Relaxed structures: Fm-3m YP(100) on R-3m CaCN2(01-12)

6 cells of YP(100) on 5 of CaCN2(01-12), with [01-3] along [4-3-11]; the film is strained by +2.3% and +0.0% in the plane and +0.0% along its normal. The learned potential PET-MAD placed the film on the substrate, for up to three pairs of terminations. DFT then relaxed up to 6 Å on each side of the interface, with the rest of the substrate held and the rest of the film rigid, and the same atoms of each slab alone.

The interface (35 C, 35 Ca, 70 N, 30 P and 30 Y atoms), relaxed in r2SCAN+rVV10:
200
Lattice="-7.3338 5.3789 0 -3.6669 -10.7578 0 0 0 46.08" pbc="T T F"
N -5.499 -9.076 6.899
N -9.165 -3.698 6.899
N -5.499 -3.697 6.899
N -1.832 -3.697 6.899
N -5.499 1.681 6.899
Ca -7.33 -7.609 7.341
Ca -3.664 -7.609 7.341
C -9.165 -4.857 7.263
C -5.498 -4.857 7.263
C -1.831 -4.857 7.263
Ca -7.33 -2.231 7.341
Ca -3.664 -2.231 7.341
C -5.498 0.521 7.263
C -1.831 0.521 7.263
Ca -7.33 3.148 7.341
N -9.164 -6.034 7.654
N -5.497 -6.034 7.654
N -9.164 -0.655 7.654
N -5.497 -0.655 7.654
N -1.83 -0.655 7.654
N -7.334 -7.792 9.741
N -3.667 -7.792 9.741
N -7.334 -2.413 9.741
N -3.667 -2.413 9.741
N -7.334 2.966 9.741
C -3.667 -8.927 10.202
Ca -9.166 -6.234 10.16
Ca -5.499 -6.234 10.16
C -7.334 -3.548 10.202
C -3.667 -3.548 10.202
Ca -9.165 -0.855 10.16
Ca -5.499 -0.855 10.16
Ca -1.832 -0.855 10.16
C -7.334 1.831 10.202
C -3.667 1.831 10.202
N -3.666 -10.062 10.663
N -7.333 -4.683 10.663
N -3.666 -4.683 10.663
N -7.333 0.696 10.663
N -3.666 0.696 10.663
N -9.167 -6.558 12.621
N -5.5 -6.558 12.621
N -9.167 -1.179 12.621
N -5.5 -1.179 12.621
N -1.833 -1.179 12.621
Ca -3.667 -10.379 13.105
C -5.5 -7.689 13.105
Ca -7.334 -5 13.105
Ca -3.667 -5 13.105
C -9.167 -2.31 13.105
C -5.5 -2.31 13.105
C -1.834 -2.31 13.105
Ca -7.334 0.379 13.105
Ca -3.667 0.379 13.105
C -5.5 3.069 13.105
N -5.5 -8.82 13.589
N -9.167 -3.441 13.589
N -5.5 -3.441 13.589
N -1.834 -3.441 13.589
N -5.5 1.938 13.589
N -3.667 -10.687 15.54
N -7.334 -5.308 15.54
N -3.667 -5.308 15.54
N -7.334 0.071 15.54
N -3.667 0.071 15.54
Ca -5.5 -9.129 16.025
C -7.334 -6.439 16.025
C -3.667 -6.439 16.025
Ca -9.167 -3.75 16.025
Ca -5.5 -3.75 16.025
Ca -1.834 -3.75 16.025
C -7.334 -1.06 16.025
C -3.667 -1.06 16.025
Ca -5.5 1.629 16.025
C -7.334 4.319 16.025
N -7.334 -7.57 16.509
N -3.667 -7.57 16.509
N -7.334 -2.191 16.509
N -3.667 -2.191 16.509
N -7.334 3.188 16.509
N -9.167 -4.058 18.46
N -5.5 -4.058 18.46
N -1.833 -4.058 18.46
N -5.5 1.321 18.46
N -1.833 1.321 18.46
Ca -7.334 -7.879 18.944
Ca -3.667 -7.879 18.944
C -9.167 -5.189 18.944
C -5.5 -5.189 18.944
C -1.834 -5.189 18.944
Ca -7.334 -2.5 18.944
Ca -3.667 -2.5 18.944
C -5.5 0.19 18.944
C -1.833 0.19 18.944
Ca -7.334 2.879 18.944
N -9.167 -6.32 19.428
N -5.5 -6.32 19.428
N -9.167 -0.941 19.428
N -5.5 -0.941 19.428
N -1.833 -0.941 19.428
N -3.677 -8.247 21.355
N -7.318 -2.795 21.389
N -3.699 -2.743 21.353
N -7.3 2.625 21.355
N -3.659 2.563 21.407
C -3.673 -3.905 21.742
C -7.355 1.464 21.741
Ca -5.478 -6.622 21.826
Ca -9.199 -1.302 21.835
Ca -5.499 -1.164 21.815
C -3.697 -9.341 21.908
Ca -9.146 -6.599 21.903
C -7.304 -3.924 21.871
Ca -1.827 -1.312 21.935
C -3.619 1.443 21.91
N -3.648 -5.059 22.148
N -7.405 0.304 22.132
N -7.291 -5.053 22.357
N -3.589 0.321 22.416
N -3.711 -10.438 22.47
N -1.858 -3.223 24.113
N -5.215 -6.676 24.199
N -5.683 -1.217 24.201
N -5.492 3.917 24.323
N -9.284 -1.435 24.381
Ca -7.575 0.252 24.518
Ca -3.603 -4.917 24.57
C -5.529 -2.335 24.669
C -1.78 -2.162 24.703
C -5.781 -7.602 24.78
Ca -7.116 -5.256 24.794
C -9.056 -2.563 24.817
C -5.724 2.81 24.804
Ca -10.775 -5.08 24.89
Ca -3.882 0.301 24.908
N -8.854 -3.702 25.24
N -5.359 -3.443 25.169
N -1.714 -1.04 25.237
N -5.938 1.696 25.281
N -6.399 -8.467 25.375
P -2.24 -3.7 27.593
P -4.045 -9.01 27.705
Y -6.787 -8.097 27.725
P -5.917 -5.444 27.672
Y -5.031 -2.772 27.659
P -7.675 -1.652 27.713
Y -1.379 -0.966 27.741
Y -8.669 -4.354 27.825
P -4.077 -0.059 27.752
Y -6.696 1.032 27.784
P -5.896 3.759 27.77
Y -3.101 -6.332 27.911
Y -5.909 -5.383 30.547
Y -2.23 -3.591 30.536
P -4.968 -2.713 30.524
Y -4.079 -8.992 30.555
P -6.804 -8.08 30.562
P -3.143 -6.289 30.585
P -8.625 -4.437 30.585
Y -7.677 -1.767 30.551
P -1.329 -0.921 30.557
Y -4.054 -0.011 30.557
P -6.791 0.939 30.561
Y -5.883 3.618 30.556
P -4.053 -8.963 33.383
Y -6.804 -8.066 33.383
Y -3.137 -6.273 33.383
P -5.887 -5.377 33.383
Y -8.637 -4.48 33.383
P -2.22 -3.584 33.383
Y -4.97 -2.687 33.383
P -7.72 -1.791 33.383
Y -1.303 -0.894 33.383
P -4.053 0.002 33.383
Y -6.803 0.899 33.383
P -5.887 3.588 33.383
Y -4.051 -8.964 36.223
P -6.804 -8.066 36.194
P -3.137 -6.273 36.194
Y -5.885 -5.378 36.223
P -8.638 -4.48 36.194
Y -2.218 -3.585 36.223
P -4.971 -2.687 36.194
Y -7.718 -1.792 36.223
P -1.304 -0.894 36.194
Y -4.051 0.001 36.223
P -6.804 0.899 36.194
Y -5.885 3.587 36.223
Y -6.802 -8.067 38.939
Y -3.135 -6.274 38.939
Y -8.635 -4.481 38.939
Y -4.969 -2.688 38.939
Y -1.302 -0.895 38.939
Y -6.802 0.898 38.939
P -4.05 -8.963 39.06
P -5.883 -5.377 39.06
P -2.216 -3.584 39.06
P -7.717 -1.791 39.06
P -4.05 0.002 39.06
P -5.883 3.588 39.06

The strained slab of Fm-3m YP(100) alone (30 P and 30 Y atoms), relaxed in r2SCAN+rVV10:
60
Lattice="-7.3338 5.3789 0 -3.6669 -10.7578 0 0 0 25.6" pbc="T T F"
P -4.017 -8.947 7.118
P -5.85 -5.361 7.118
P -2.183 -3.568 7.118
P -7.683 -1.775 7.118
P -4.016 0.018 7.118
P -5.85 3.603 7.118
Y -6.767 -8.051 7.241
Y -3.1 -6.258 7.241
Y -8.601 -4.465 7.241
Y -4.934 -2.672 7.241
Y -1.267 -0.879 7.241
Y -6.767 0.914 7.241
Y -4.017 -8.947 9.966
P -6.767 -8.051 9.983
P -3.1 -6.258 9.983
Y -5.85 -5.361 9.966
P -8.601 -4.465 9.983
Y -2.183 -3.568 9.966
P -4.934 -2.672 9.983
Y -7.684 -1.775 9.966
P -1.267 -0.879 9.983
Y -4.017 0.018 9.966
P -6.767 0.914 9.983
Y -5.85 3.604 9.966
P -4.017 -8.947 12.801
Y -6.767 -8.05 12.801
Y -3.101 -6.257 12.801
P -5.851 -5.361 12.801
Y -8.601 -4.465 12.801
P -2.184 -3.568 12.801
Y -4.934 -2.672 12.801
P -7.684 -1.775 12.801
Y -1.267 -0.879 12.801
P -4.017 0.018 12.801
Y -6.767 0.914 12.801
P -5.851 3.604 12.801
Y -4.015 -8.948 15.641
P -6.768 -8.05 15.612
P -3.101 -6.257 15.612
Y -5.849 -5.362 15.641
P -8.602 -4.464 15.612
Y -2.182 -3.569 15.641
P -4.935 -2.671 15.612
Y -7.682 -1.776 15.641
P -1.268 -0.878 15.612
Y -4.015 0.017 15.641
P -6.768 0.915 15.612
Y -5.849 3.603 15.641
Y -6.766 -8.051 18.357
Y -3.099 -6.258 18.357
Y -8.599 -4.465 18.357
Y -4.932 -2.672 18.357
Y -1.266 -0.879 18.357
Y -6.766 0.914 18.357
P -4.014 -8.947 18.478
P -5.847 -5.361 18.478
P -2.18 -3.568 18.478
P -7.681 -1.775 18.478
P -4.014 0.018 18.478
P -5.847 3.604 18.478
